Relaxed structures: amorphous SiO2/HfO2 with an oxide layer of 75% Sc and 25% Eu

Each slab has the added oxide between SiO2 below and HfO2 above. Learned potentials melted, quenched and relaxed it. DFT then relaxed only its middle, for up to 12 steps.

A slab (Eu2Hf24O108Sc6Si24), relaxed in r2SCAN:
164
Lattice="10.5 0 0 0 10.5 0 0 0 30" pbc="T T F"
O 4.485 0.013 5.285
O 4.401 7.62 5.348
O 4.502 2.638 5.831
O 2.312 8.982 5.925
Si 3.951 9.093 5.884
O 3.802 5.15 6.027
Si 5.057 1.201 6.282
O 6.688 1.162 6.447
Si 4.222 6.594 6.628
O 2.048 3.235 6.659
Si 3.596 3.694 6.675
O 0.42 6.954 7.062
Si 1.615 8.083 7.134
O 8.996 0.065 7.334
O 10.227 4.294 7.285
O 4.698 9.013 7.348
O 5.656 6.439 7.371
O 2.917 7.122 7.543
O 8.428 6.353 7.56
Si 7.608 0.792 7.763
O 4.47 0.941 7.799
Si 0.862 3.185 7.759
Si 9.959 5.845 7.801
O 0.477 1.61 7.942
O 0.916 9.347 7.935
Si 10.395 0.1 8.196
O 4.059 3.789 8.223
Si 6.963 6.134 8.263
Si 5.059 10.08 8.495
O 8.03 2.126 8.634
O 6.933 4.547 8.553
O 6.671 10.283 8.662
O 1.39 3.783 9.186
Si 7.153 3.221 9.421
O 10.446 5.936 9.359
O 6.894 7.141 9.506
O 10.004 0.013 9.781
O 5.746 2.537 9.787
Si 4.295 3.266 9.753
O 4.541 9.63 9.935
Si 0.821 4.89 10.273
O 3.275 2.25 10.469
O 4.473 4.61 10.641
O 7.968 3.633 10.718
O 3.92 7.19 10.656
Si 7.417 7.531 10.978
O 8.54 8.663 10.956
O 2.062 5.441 11.149
Si 4.633 8.561 11.131
Si 9.732 9.742 11.164
O 2.198 0.052 11.385
O 10.213 4.513 11.401
Si 3.646 5.765 11.399
O 7.941 6.153 11.646
Si 8.623 4.697 11.746
O 6.114 8.189 11.709
Si 2.5 1.604 11.758
O 0.438 8.813 11.76
O 1.104 2.338 12.045
O 9.366 0.212 12.439
O 3.84 9.138 12.432
Si 1.954 9.27 12.431
Sc 9.852 2.25 12.856
O 4.203 5.841 12.935
O 3.456 1.779 13.097
O 8.474 3.898 13.12
O 2.138 7.666 13.064
O 9.747 6.405 13.83
O 1.425 9.987 13.795
Sc 9.872 9.129 14.03
Sc 3.961 7.843 14.064
Hf 1.063 6.532 14.447
Si 3.372 2.125 14.685
O 10.119 2.761 14.707
O 5.873 6.936 14.824
O 3.234 3.753 14.918
Hf 4.786 5.165 14.903
O 8.045 8.571 14.882
O 6.347 3.934 14.991
Eu 8.914 4.731 15.176
O 3.053 6.368 15.271
O 2.112 1.435 15.427
O 4.817 1.777 15.397
O 0.613 8.159 15.388
O 3.573 9.255 15.445
O 10.139 0.025 15.548
O 7.46 1.576 15.637
Si 6.206 2.531 15.839
O 0.692 5.106 15.789
Si 7.074 7.571 15.755
Hf 1.675 9.851 15.887
Hf 0.126 1.959 16.417
O 7.958 6.519 16.648
Eu 8.042 10.189 16.582
Hf 2.494 4.683 16.8
O 6.34 8.596 16.819
O 4.535 5.158 16.9
O 9.083 3.592 17.276
Sc 4.408 9.161 17.263
O 6.302 3.022 17.42
O 1.157 3.262 17.508
O 1.385 0.627 17.617
O 1.948 8.764 17.71
O 9.408 1.091 17.809
O 3.467 3.146 17.895
O 9.229 8.758 18.032
O 1.581 5.835 18.252
O 4.367 0.273 18.358
O 7.049 0.412 18.512
Hf 7.865 2.268 18.563
Hf 10.447 4.37 18.64
O 4.138 7.81 18.625
Sc 4.95 4.05 18.688
Hf 8.275 7.194 18.831
Hf 0.093 10.038 18.837
Sc 2.848 1.546 19.048
O 6.577 6.226 19.16
Hf 2.222 7.498 19.21
O 9.626 5.974 19.554
O 9.241 3.098 19.814
O 3.78 5.519 19.946
Hf 5.698 0.179 19.959
O 6.283 2.423 19.978
O 9.314 0.022 20.193
O 1.108 4.01 20.222
Hf 5.091 7.056 20.219
O 0.768 8.582 20.15
O 1.26 1.202 20.408
O 3.837 2.993 20.46
O 6.201 8.793 20.597
O 3.786 0.446 20.784
O 8.752 7.823 20.881
O 3.297 7.866 21.145
Hf 10.496 2.64 21.372
Hf 2.706 4.436 21.427
Hf 10.079 6.274 21.77
Hf 9.972 9.637 21.821
O 6.169 0.632 21.923
Hf 5.322 2.692 21.858
O 6.032 6.435 21.894
O 1.624 6.002 22.068
Hf 2.528 0.911 22.303
O 9.718 4.336 22.349
O 9.676 1.168 22.446
Hf 7.39 7.954 22.384
O 1.776 2.839 22.475
O 7.197 3.043 22.641
O 4.41 4.463 22.577
O 1.242 9.966 22.607
O 0.156 7.877 22.854
Hf 2.247 8.035 22.858
O 8.332 9.634 23.002
O 4.244 1.654 23.127
O 8.454 6.376 23.09
Hf 5.284 10.219 23.54
Hf 7.966 1.292 23.561
Hf 5.051 6.176 23.6
O 3.364 9.768 23.558
O 5.849 8.247 23.71
Hf 8.09 4.419 23.775
O 3.297 6.908 24.102
O 6.436 5.178 24.574
O 6.524 0.6 24.731
O 8.688 2.763 24.68

A slab (Eu2Hf24O108Sc6Si24), relaxed in r2SCAN:
164
Lattice="10.5 0 0 0 10.5 0 0 0 29" pbc="T T F"
O 0.985 2.749 5.386
O 1.237 5.369 5.513
O 4.037 5.784 5.584
O 2.299 7.861 5.738
O 2.121 0.061 5.76
O 10.129 0.573 5.761
O 9.185 4.072 5.969
Si 1.067 1.28 6.095
O 7.373 2.01 6.148
Si 0.334 4.105 6.083
O 6.572 4.59 6.072
Si 2.515 6.272 6.061
O 6.233 7.219 6.132
O 8.583 8.67 6.065
Si 5.492 5.781 6.398
Si 7.741 3.559 6.6
Si 1.964 9.177 6.635
O 6.373 9.893 6.605
Si 9.562 9.841 6.673
Si 7.108 8.425 6.764
Si 7.122 0.737 7.163
O 0.416 9.106 7.185
O 8.574 0.166 7.69
O 1.441 1.63 7.664
O 0.587 4.054 7.684
O 2.531 6.176 7.678
O 5.068 5.57 7.958
O 2.905 9.26 7.961
O 3.155 3.699 8.229
O 7.752 3.458 8.255
O 7.347 8.009 8.324
O 6.284 1.317 8.42
Si 1.657 3.068 8.4
Si 3.575 5.255 8.513
Si 6.797 2.624 9.28
Si 2.38 9.368 9.526
O 5.487 3.404 9.78
O 0.779 9.606 9.825
Si 7.443 8.099 9.93
O 1.434 2.795 9.969
O 3.653 5.484 10.121
O 3.217 0.096 10.175
O 2.701 7.989 10.325
O 8.659 9.118 10.293
O 7.945 6.649 10.531
O 7.779 2.386 10.588
O 6.009 8.373 10.602
O 0.628 5.182 10.723
Si 10.099 9.433 10.939
Si 1.188 3.783 11.219
Sc 4.438 7.298 11.204
Hf 4.514 3.905 11.386
Sc 1.467 6.735 11.589
Si 3.283 0.648 11.692
O 5.735 5.687 11.723
O 9.884 0.314 11.774
Si 7.334 5.961 11.849
O 4.251 1.893 11.879
O 0.05 8.241 11.997
Si 7.746 3.064 12.063
O 2.532 3.988 12.131
O 8.277 4.641 12.12
O 1.826 1.009 12.236
O 0.128 2.926 12.21
O 6.167 3.316 12.376
O 3.654 9.835 12.608
Si 0.321 1.287 12.654
O 3.19 6.663 12.67
O 7.519 6.989 13.144
O 8.159 2.302 13.401
O 0.72 5.816 13.429
O 5.414 8.582 13.812
Sc 10.293 4.016 14.043
Sc 5.851 2.564 14.148
Sc 2.698 5.205 14.075
Eu 9.798 7.482 14.075
Si 4.106 9.526 14.115
O 0.09 1.207 14.216
O 4.452 4.1 14.329
Si 6.818 7.959 14.317
O 7.997 9.034 14.547
O 4.515 0.501 14.806
O 9.075 5.457 15.051
O 1.396 3.933 15.22
O 3.101 8.887 15.191
O 6.835 3.951 15.279
Eu 8.955 0.497 15.529
O 6.774 1.129 15.486
O 6.546 7.028 15.626
O 3.424 6.248 15.695
O 9.458 3.128 15.825
Sc 5.216 5.308 15.831
O 10.435 8.656 15.807
Si 8.305 4.296 15.867
Si 5.495 0.406 16.135
O 5.487 9.385 16.67
Hf 3.274 7.883 16.89
Hf 0.822 3.297 17.036
O 1.158 1.411 17.364
O 7.874 4.428 17.416
O 5.136 1.317 17.457
O 8.407 9.449 17.457
O 5.146 4.223 17.583
O 1.51 7.163 17.643
Hf 10.127 8.102 17.641
O 8.261 1.621 17.665
O 8.511 6.899 17.662
O 4.969 6.986 17.686
Hf 6.799 8.055 17.722
O 2.251 4.212 18.039
Hf 6.638 2.822 18.1
O 10.26 4.448 18.447
O 3.18 9.521 18.386
O 10.479 9.552 18.913
Hf 1.462 0.436 19.045
Hf 4.794 0.071 19.116
Hf 8.517 0.269 19.069
Hf 8.543 5.406 19.092
Hf 5.109 5.508 19.136
Hf 1.451 5.648 19.08
O 6.489 9.421 19.157
O 6.751 6.713 19.482
O 3.238 1.328 19.642
O 6.637 1.434 19.609
O 6.782 4.159 19.569
O 3.284 6.367 19.625
O 10.179 6.716 19.597
O 10.195 1.409 19.653
O 1.457 0.213 21.229
O 4.966 0.216 21.227
O 8.467 0.216 21.223
O 1.455 5.465 21.231
O 4.965 5.47 21.227
O 8.462 5.469 21.234
O 1.46 2.737 21.429
O 4.963 2.741 21.419
O 8.461 2.743 21.421
O 1.47 7.99 21.426
O 4.97 7.993 21.418
O 8.473 7.991 21.426
Hf 3.213 1.625 21.715
Hf 6.714 1.625 21.708
Hf 10.209 1.623 21.712
Hf 3.219 6.876 21.713
Hf 6.719 6.876 21.714
Hf 10.219 6.873 21.72
Hf 1.461 4.208 22.814
Hf 4.964 4.21 22.808
Hf 8.461 4.209 22.814
Hf 1.47 9.459 22.815
Hf 4.972 9.458 22.809
Hf 8.472 9.461 22.81
O 3.216 0.25 23.183
O 6.723 0.25 23.178
O 10.213 0.248 23.184
O 3.215 3.061 23.239
O 6.711 3.059 23.237
O 10.207 3.057 23.241
O 3.211 5.5 23.181
O 6.71 5.502 23.186
O 10.213 5.498 23.191
O 3.225 8.309 23.241
O 6.719 8.309 23.239
O 10.224 8.306 23.247

A slab (Eu2Hf24O108Sc6Si24), relaxed in r2SCAN:
164
Lattice="10.5 0 0 0 10.5 0 0 0 29" pbc="T T F"
O 3.092 10.142 5.346
O 5.09 1.649 5.364
O 2.459 2.173 5.379
O 7.808 2.2 5.628
O 2.63 7.328 5.653
Si 3.602 1.123 5.849
O 10.441 2.784 5.943
O 6.095 4.151 5.89
O 2.141 4.635 6.037
O 9.418 0.23 6.107
Si 6.279 2.517 6.08
O 0.182 6.115 6.099
Si 3.26 8.761 6.196
Si 1.507 3.139 6.276
Si 9.194 1.832 6.405
Si 1.749 6.162 6.429
O 4.846 8.746 6.42
O 8.343 5.433 6.536
O 9.32 8.074 6.663
O 6.265 6.781 6.836
Si 6.777 5.261 6.88
Si 9.443 6.507 7.035
O 7.219 9.412 6.958
Si 8.832 9.543 7.059
Si 6.088 8.315 7.326
O 3.617 1.126 7.48
O 6.202 2.205 7.679
O 2.619 8.9 7.674
O 1.699 2.822 7.871
O 8.988 1.961 8.03
O 1.749 6.509 8.037
O 6.53 4.688 8.38
Si 3.077 2.262 8.507
O 4.138 3.494 8.607
O 9.324 9.931 8.558
O 9.465 6.393 8.666
Si 2.61 7.685 8.749
Si 5.746 3.326 8.757
O 5.972 8.357 8.959
O 3.969 6.852 9.062
Si 9.347 0.915 9.275
O 0.367 0.993 9.927
O 2.837 1.632 9.985
Si 5.03 7.647 10.041
O 1.814 8.266 10.005
Si 9.434 5.91 10.201
O 6.02 2.959 10.259
O 8.393 1.287 10.495
O 9.223 4.317 10.521
Si 1.638 1.053 10.907
O 8.274 6.81 10.855
O 4.202 8.764 10.909
O 5.721 6.716 11.134
O 0.291 6.202 11.159
Sc 7.575 2.877 11.322
Si 2.638 8.719 11.318
O 2.091 10.186 11.698
Si 7.112 6.458 11.904
O 1.389 1.997 12.22
Eu 0.232 3.889 12.163
O 7.191 4.933 12.416
O 2.326 7.567 12.411
Si 0.861 6.842 12.62
O 6.234 2.59 12.978
O 8.86 2.848 13.13
O 7.3 7.41 13.201
O 3.423 3.538 13.442
O 10.449 7.913 13.358
O 1.011 5.465 13.46
Si 4.821 2.736 13.725
O 4.213 1.259 14.102
Sc 7.266 4.05 14.201
Sc 2.041 1.682 14.305
O 10.197 0.77 14.514
Si 9.482 2.204 14.516
O 0.31 3.187 14.627
O 8.909 5.736 14.598
Si 8.083 7.167 14.599
O 5.382 3.694 14.997
Eu 0.201 9.189 15.095
Sc 3.479 4.611 15.288
O 8.588 8.522 15.279
O 5.265 8.828 15.251
O 2.312 10.257 15.438
O 8.291 2.665 15.573
Sc 0.094 4.961 15.609
O 6.867 6.576 15.633
Sc 4.29 10.497 15.601
O 2.639 2.781 15.834
O 1.806 5.932 15.852
Si 5.496 7.453 16.014
O 4.348 6.353 16.053
O 9.045 4.804 17.258
O 0.821 8.353 17.336
O 6.31 0.884 17.403
O 3.672 0.821 17.453
O 8.811 0.799 17.491
O 0.952 4.161 17.457
O 3.524 4.481 17.545
O 6.086 7.927 17.527
O 1.069 1.002 17.635
Hf 7.607 2.566 17.62
O 6.479 4.367 17.622
O 3.413 8.16 17.622
Hf 2.523 6.342 17.664
O 8.636 7.914 17.722
Hf 2.371 2.697 17.8
Hf 7.66 6.135 17.928
Hf 7.668 9.683 17.893
Hf 2.271 9.818 17.922
Hf 5.014 0.97 19.048
O 9.062 2.773 19.012
Hf 5.005 4.45 19.026
Hf 10.244 4.468 19.003
Hf 10.191 7.958 19.044
Hf 10.182 1 19.06
O 3.885 2.679 19.217
O 3.924 6.233 19.239
Hf 4.834 8.037 19.161
O 1.148 6.287 19.259
O 6.414 2.58 19.444
O 9.103 6.157 19.389
O 9.079 9.722 19.357
O 3.796 9.797 19.422
O 1.082 2.721 19.54
O 6.397 6.188 19.52
O 1.087 9.695 19.539
O 6.373 9.683 19.463
O 10.496 0.962 21.148
O 10.491 4.458 21.148
O 10.493 7.959 21.149
O 5.246 0.957 21.159
O 5.241 4.452 21.161
O 5.243 7.948 21.161
O 2.525 0.957 21.343
O 2.521 4.461 21.346
O 2.523 7.959 21.345
O 7.774 0.955 21.353
O 7.768 4.452 21.361
O 7.771 7.954 21.356
Hf 1.408 2.708 21.627
Hf 6.657 2.702 21.648
Hf 1.407 6.209 21.629
Hf 6.657 6.203 21.647
Hf 1.408 9.709 21.629
Hf 6.66 9.704 21.643
Hf 3.991 0.955 22.74
Hf 9.249 0.956 22.738
Hf 3.99 4.456 22.742
Hf 9.249 4.453 22.74
Hf 3.99 7.955 22.742
Hf 9.247 7.955 22.739
O 0.044 2.708 23.105
O 5.287 2.702 23.12
O 0.043 6.206 23.106
O 5.288 6.201 23.12
O 0.042 9.711 23.104
O 5.286 9.705 23.11
O 2.844 2.708 23.156
O 8.101 2.702 23.173
O 2.844 6.209 23.161
O 8.103 6.206 23.169
O 2.844 9.707 23.164
O 8.101 9.707 23.169

A slab (Eu2Hf24O108Sc6Si24), relaxed in r2SCAN:
164
Lattice="10.5 0 0 0 10.5 0 0 0 29" pbc="T T F"
O 4.387 8.602 5.298
O 2.157 7.042 5.438
O 7.006 9.18 5.463
O 1.742 9.541 5.516
O 4.971 0.527 5.708
O 9.665 8.575 5.725
Si 2.89 8.423 5.873
Si 5.517 9.542 6.014
O 10.315 5.756 6.117
O 10.125 0.453 6.245
O 5.868 2.868 6.152
O 2.182 4.626 6.177
O 7.888 6.806 6.221
O 8.047 4.34 6.322
Si 8.16 8.385 6.296
Si 0.329 9.527 6.335
Si 1.388 6 6.415
O 3.144 2.26 6.461
Si 4.702 1.822 6.619
O 0.4 2.81 6.636
Si 8.85 5.644 6.786
Si 1.938 3.24 6.94
Si 7.188 3.207 7.044
Si 9.874 1.693 7.217
O 8.286 2.009 7.2
O 3.113 8.473 7.49
O 5.635 9.435 7.628
O 1.496 6.551 7.947
O 8.072 8.752 7.891
O 0.643 9.047 7.873
O 4.987 1.571 8.212
O 8.966 5.626 8.41
Si 1.843 8.073 8.414
O 1.97 3.516 8.525
O 6.578 3.609 8.514
O 10.328 1.296 8.702
Si 6.776 9.222 8.755
Si 5.557 2.642 9.326
O 7.087 0.019 9.601
O 6.11 8.06 9.65
O 4.263 3.417 9.865
Si 8.688 5.187 9.936
Si 2.662 3.297 9.991
O 1.928 8.089 10.016
Si 0.503 1.3 10.177
O 8.578 3.605 10.234
O 2.042 1.834 10.297
O 7.264 5.793 10.339
O 0.475 10.224 10.403
O 6.264 2.046 10.73
Si 6.791 7.239 10.863
O 9.835 5.731 10.997
Si 6.656 0.453 11.084
Si 1.512 9.239 11.089
O 8.095 8.134 11.242
O 2.42 4.258 11.305
O 10.282 2.015 11.446
O 2.89 9.976 11.444
O 5.469 10.123 11.766
Hf 8.512 2.606 11.901
O 8.007 0.544 11.95
O 5.772 6.907 12.033
O 0.685 8.792 12.399
Si 9.845 5.595 12.625
Si 4.042 10.01 12.565
Sc 8.965 8.865 12.732
Si 2.438 4.757 12.849
O 8.812 4.384 13.065
O 0.883 5.221 13.124
O 3.257 6.081 13.358
O 9.647 6.981 13.431
O 3.901 0.836 13.451
O 3.834 8.699 13.495
O 7.532 2.274 13.795
Sc 5.321 7.341 13.812
O 7.179 8.556 13.784
O 2.925 3.74 14.041
Eu 1.599 7.528 13.961
O 9.583 0.47 14.427
Sc 3.719 2.098 14.812
Si 8.217 1.244 14.887
O 5.483 5.605 14.964
Eu 7.169 4.131 15.127
Si 7.202 8.987 15.348
O 7.158 0.129 15.417
Sc 0.708 0.298 15.667
Sc 3.648 5.24 15.667
O 1.588 9.032 15.68
O 5.318 2.918 15.78
O 1.948 6.39 15.9
O 5.806 8.31 15.885
O 8.617 8.395 15.93
O 2.17 1.716 16.022
O 8.523 2.341 16.059
Hf 2.057 7.796 17.304
O 3.966 6.547 17.4
O 0.218 0.93 17.485
O 3.471 3.989 17.498
O 7.135 4.082 17.543
O 7.11 6.726 17.724
O 3.625 9.06 17.717
Hf 5.384 2.831 17.793
O 0.225 3.612 17.821
Hf 1.905 2.419 17.935
Hf 5.446 7.938 17.911
Hf 8.763 7.96 17.861
O 0.208 8.61 17.876
O 7.162 9.246 17.855
Sc 8.856 2.527 18.05
O 3.964 1.478 18.222
O 6.793 1.591 18.366
O 1.77 6.287 18.827
O 9.205 6.244 18.886
Hf 3.637 5.324 19.124
Hf 7.182 5.299 19.147
Hf 0.204 10.251 19.192
Hf 0.23 5 19.256
Hf 3.505 10.32 19.273
Hf 7.32 10.491 19.339
O 9.064 1.02 19.396
O 1.808 1.059 19.405
O 5.361 6.475 19.468
O 5.356 3.929 19.558
O 2.024 3.851 19.701
O 8.835 3.889 19.708
O 8.902 9.039 19.699
O 1.931 9.084 19.741
O 5.385 9.388 19.656
O 0.16 5.044 21.343
O 3.66 5.045 21.344
O 7.162 5.042 21.344
O 0.168 10.295 21.339
O 3.667 10.29 21.34
O 7.162 10.294 21.342
O 0.161 2.519 21.537
O 3.663 2.517 21.53
O 7.159 2.516 21.535
O 0.157 7.768 21.538
O 3.661 7.765 21.54
O 7.165 7.763 21.532
Hf 1.912 3.634 21.823
Hf 5.41 3.636 21.825
Hf 8.909 3.634 21.825
Hf 1.91 8.881 21.823
Hf 5.414 8.882 21.824
Hf 8.911 8.884 21.823
Hf 0.163 1.046 22.923
Hf 3.664 1.046 22.921
Hf 7.16 1.048 22.926
Hf 0.156 6.296 22.928
Hf 3.658 6.296 22.93
Hf 7.161 6.298 22.927
O 1.915 2.192 23.346
O 1.909 5 23.299
O 5.408 5.004 23.3
O 8.909 5.004 23.299
O 1.916 10.25 23.294
O 5.415 10.253 23.296
O 8.915 10.257 23.291
O 5.409 2.197 23.353
O 8.909 2.197 23.352
O 1.905 7.442 23.352
O 5.414 7.445 23.351
O 8.907 7.448 23.358

A slab (Eu2Hf24O108Sc6Si24), relaxed in r2SCAN:
164
Lattice="10.5 0 0 0 10.5 0 0 0 29" pbc="T T F"
O 1.002 2.716 5.337
O 2.104 0.169 5.399
O 2.278 7.878 5.359
O 9.487 4.816 5.454
O 1.642 5.239 5.465
O 3.65 2.209 5.602
O 10.461 9.365 5.661
Si 0.465 4.179 5.879
Si 1.547 9.244 5.941
Si 2.14 1.703 5.952
O 4.192 6.049 6.044
O 9.032 7.354 6.045
O 7.857 9.764 6.008
O 6.905 5.936 6.102
Si 2.596 6.413 6.064
O 5.622 3.816 6.201
Si 8.516 5.862 6.315
O 6.033 1.217 6.374
Si 4.952 2.414 6.55
Si 9.152 8.893 6.473
Si 5.515 5.344 6.717
Si 6.982 0.121 7.076
O 0.287 3.91 7.469
O 1.738 9.137 7.544
O 2.01 1.713 7.588
O 2.138 6.531 7.619
O 8.753 5.523 7.879
O 6.092 9.52 7.906
O 8.085 0.843 8.059
O 4.447 2.524 8.1
O 9.304 9.105 8.108
O 5.449 5.414 8.352
Si 2.284 7.912 8.441
O 3.814 0.083 8.467
Si 3.244 1.565 8.63
Si 9.769 4.477 8.569
O 3.886 8.082 8.69
Si 4.805 9.402 8.877
Si 9.019 10.437 9.026
O 8.737 3.315 9.147
O 10.384 0.75 9.366
O 0.171 4.843 9.875
Si 5.887 5.552 9.892
O 1.622 8.079 9.939
O 2.521 1.702 10.043
O 6.599 1.716 10.037
O 6.854 6.86 10.145
Si 7.638 2.982 10.328
O 5.47 9.725 10.294
Si 1.02 1.182 10.438
O 6.687 4.285 10.415
O 8.111 10.1 10.365
Si 6.616 0.27 10.784
O 4.581 5.716 10.815
Si 0.755 4.192 11.247
O 0.566 2.516 11.261
O 2.313 4.615 11.303
Si 7.786 7.291 11.376
Si 1.797 8.842 11.398
O 1.175 10.392 11.376
O 9.21 6.725 11.569
O 8.315 2.635 11.717
O 3.332 9.107 11.802
Si 3.72 5.024 11.98
O 6.222 0.36 12.35
O 7.163 8.195 12.469
O 4.414 3.681 12.59
O 0.058 4.523 12.644
O 0.962 8.16 12.609
Eu 9.733 2.165 13.246
O 3.61 6.035 13.246
O 9.488 10.379 13.228
Hf 4.056 10.192 13.32
Sc 10.326 6.483 13.353
Sc 7.492 9.825 13.599
O 4.127 1.546 14.139
Si 4.603 3.062 14.074
Hf 0.451 9.556 14.274
O 2.386 10.022 14.338
O 5.31 9.198 14.362
O 6.112 3.351 14.573
O 7.637 1.133 14.686
O 9.016 5.825 14.678
O 0.932 2.505 14.932
O 8.803 3.354 14.888
O 1.284 5.732 14.859
O 10.279 7.909 14.976
Hf 3.177 5.787 15.109
Si 7.406 2.656 15.205
O 3.622 3.816 15.192
O 7.735 8.939 15.479
Sc 10.426 4.419 15.621
O 10.084 10.337 15.97
O 4.329 6.99 16.196
Hf 8.846 7.061 16.225
Hf 5.855 8.507 16.161
Hf 2.257 2.333 16.333
Sc 8.113 0.272 16.553
O 6.916 6.825 16.737
O 7.382 2.428 16.821
O 6.079 10.484 16.895
O 1.48 3.892 17.14
O 9.706 5.516 17.215
O 1.356 0.952 17.537
O 1.536 8.376 17.62
O 5.525 4.482 17.69
Hf 0.135 9.72 17.821
O 9.022 8.397 17.956
O 3.744 1.715 18.084
Hf 5.264 6.352 18.152
O 5.584 8.453 18.189
O 9.035 0.537 18.386
Hf 7.004 3.499 18.434
Hf 5.282 0.274 18.692
Eu 0.355 4.681 18.988
O 3.543 6.513 18.984
O 8.882 3.459 19.167
Hf 2.315 1.062 19.323
Sc 7.443 8.203 19.347
Hf 2.385 7.99 19.354
O 3.577 9.912 19.372
O 6.21 2.11 19.455
O 6.555 6.404 19.71
O 0.974 9.963 19.78
Sc 9.287 1.675 19.905
O 0.899 2.555 19.856
O 1.006 6.587 19.885
O 6.594 9.926 19.927
O 2.477 1.114 21.488
O 7.724 1.109 21.476
O 2.481 4.611 21.495
O 7.727 4.616 21.479
O 2.478 8.106 21.488
O 7.726 8.108 21.483
O 5.198 1.102 21.676
O 10.453 1.112 21.678
O 5.203 4.605 21.685
O 10.454 4.609 21.682
O 5.201 8.103 21.683
O 10.452 8.11 21.676
Hf 1.071 2.86 21.977
Hf 6.314 2.854 21.96
Hf 1.072 6.359 21.973
Hf 6.32 6.355 21.97
Hf 1.069 9.859 21.968
Hf 6.315 9.855 21.965
Hf 3.733 1.101 23.073
Hf 8.98 1.109 23.062
Hf 3.736 4.602 23.078
Hf 8.981 4.609 23.065
Hf 3.733 8.101 23.073
Hf 8.984 8.109 23.065
O 7.689 2.861 23.428
O 7.691 6.36 23.444
O 2.442 9.858 23.439
O 7.689 9.865 23.434
O 4.885 2.849 23.495
O 2.441 2.854 23.451
O 10.129 2.858 23.497
O 2.441 6.361 23.45
O 4.885 6.351 23.5
O 10.13 6.361 23.491
O 4.884 9.851 23.498
O 10.13 9.859 23.491

A slab (Eu2Hf24O108Sc6Si24), relaxed in r2SCAN:
164
Lattice="10.5 0 0 0 10.5 0 0 0 29" pbc="T T F"
O 3.56 4.599 5.301
O 1.228 3.155 5.503
O 5.62 2.829 5.627
O 6.222 5.467 5.555
O 1.014 5.761 5.653
O 0.452 0.403 5.898
Si 5.069 4.354 5.947
O 6.392 0.08 6.012
Si 2.032 4.522 5.952
O 8.871 6.285 5.968
O 6.923 8.059 6.076
O 0.21 8.219 6.158
Si 7.275 6.494 6.31
Si 0.953 1.858 6.464
Si 10.4 6.647 6.455
Si 6.131 1.59 6.579
Si 10.399 9.663 6.831
Si 7.186 9.444 6.891
O 8.786 9.761 7.001
O 2.431 1.623 7.074
O 7.603 1.926 7.138
O 10.278 2.245 7.519
O 4.848 4.446 7.554
O 2.263 4.556 7.564
O 5.017 1.381 7.732
O 8.531 4.134 7.894
O 7.056 6.276 7.901
Si 8.781 2.547 8.026
O 0.083 6.417 8.065
Si 3.51 1.493 8.266
O 0.661 9.747 8.276
O 6.623 9.384 8.426
Si 3.548 4.322 8.523
Si 7.683 5.137 8.832
O 3.064 0.186 9.075
O 3.448 2.837 9.171
Si 1.566 10.267 9.525
O 8.4 2.234 9.58
O 3.6 5.484 9.572
Si 10.168 6.554 9.635
O 6.599 4.654 9.911
O 8.801 5.712 9.867
O 5.538 7.324 9.866
O 9.807 8.098 9.865
Si 6.208 8.818 9.899
O 1.031 1.144 10.23
Si 4.454 6.352 10.592
O 1.623 9.113 10.664
O 0.7 5.988 10.76
O 7.532 8.748 10.773
O 5.186 9.738 10.784
O 9.488 10.477 11.033
Si 9.09 8.906 11.079
Si 8.113 2.316 11.164
O 3.365 7.265 11.259
Si 0.085 1.045 11.545
Si 6.694 5.037 11.528
O 5.107 5.35 11.707
O 7.173 1.262 11.849
O 9.661 2.423 11.784
Si 2.371 8.338 11.865
O 7.542 3.702 11.982
Si 1.023 5.845 12.374
O 7.348 6.215 12.437
Si 4.893 9.585 12.378
O 9.509 8.37 12.483
O 2.042 4.667 12.713
O 3.298 9.361 12.66
O 0.844 0.89 12.922
O 1.469 7.405 12.86
O 5.745 8.324 12.961
O 5.057 0.367 13.324
O 10.205 5.714 13.341
Sc 6.312 1.942 13.572
Si 6.685 7.166 13.627
Eu 9.532 3.631 13.858
O 4.921 3.24 14.098
Sc 2.894 3.518 14.204
Sc 10.022 7.71 14.214
O 7.899 7.795 14.53
O 5.711 6.249 14.554
O 2.846 1.378 14.84
Hf 0.86 0.998 14.931
O 9.403 1.607 14.93
O 7.503 3.442 14.884
O 0.314 9.477 15.035
O 0.951 3.299 15.063
O 6.48 0.802 15.3
Hf 4.375 0.027 15.388
O 3.034 9.026 15.51
Sc 5.627 4.407 15.622
O 3.444 4.89 15.617
Sc 4.326 7.181 15.967
O 5.512 8.816 16.037
O 0.352 7.008 16.102
Hf 7.877 1.862 16.265
Sc 7.459 8.912 16.271
Hf 1.355 8.72 16.638
Eu 1.468 5.038 16.814
O 1.04 0.504 17.048
O 8.273 0.08 17.229
O 4.165 0.725 17.191
O 6.332 2.856 17.238
O 5.544 5.939 17.165
O 2.666 7.155 17.219
O 8.023 7.457 17.392
O 9.397 2.406 17.69
O 2.338 2.869 18.024
O 10.273 8.951 18.157
Hf 9.961 0.432 18.347
Hf 2.726 0.864 18.438
O 9.965 5.116 18.392
O 2.446 9.352 18.543
Hf 9.456 7.099 18.703
O 2.329 5.379 18.865
Hf 6.135 5.947 19.016
Hf 6.125 2.607 19.192
Hf 9.225 3.512 19.317
O 4.941 4.278 19.32
O 7.426 4.258 19.255
Hf 2.625 7.458 19.25
Hf 3.067 3.786 19.554
O 0.73 1.338 19.677
O 7.902 1.731 19.726
O 4.221 1.753 19.711
O 7.838 6.773 19.812
O 4.495 6.899 19.754
O 0.77 7.074 19.808
O 2.59 2.925 21.39
O 6.092 2.929 21.387
O 9.584 2.932 21.392
O 2.606 8.174 21.383
O 6.099 8.178 21.383
O 9.592 8.179 21.39
O 2.595 0.399 21.579
O 6.099 0.402 21.578
O 9.597 0.401 21.582
O 2.598 5.647 21.583
O 6.098 5.649 21.586
O 9.598 5.653 21.593
Hf 0.846 1.515 21.873
Hf 4.346 1.516 21.868
Hf 7.846 1.521 21.87
Hf 0.851 6.762 21.873
Hf 4.35 6.765 21.87
Hf 7.847 6.769 21.875
Hf 2.596 4.179 22.976
Hf 6.095 4.179 22.976
Hf 9.594 4.18 22.98
Hf 2.6 9.427 22.968
Hf 6.099 9.43 22.968
Hf 9.598 9.432 22.973
O 0.84 2.883 23.346
O 4.345 2.885 23.343
O 7.839 2.887 23.348
O 0.855 8.133 23.34
O 4.354 8.136 23.341
O 7.844 8.138 23.348
O 0.848 0.074 23.399
O 4.347 0.078 23.393
O 7.849 0.081 23.396
O 0.85 5.325 23.405
O 4.344 5.328 23.401
O 7.845 5.33 23.405
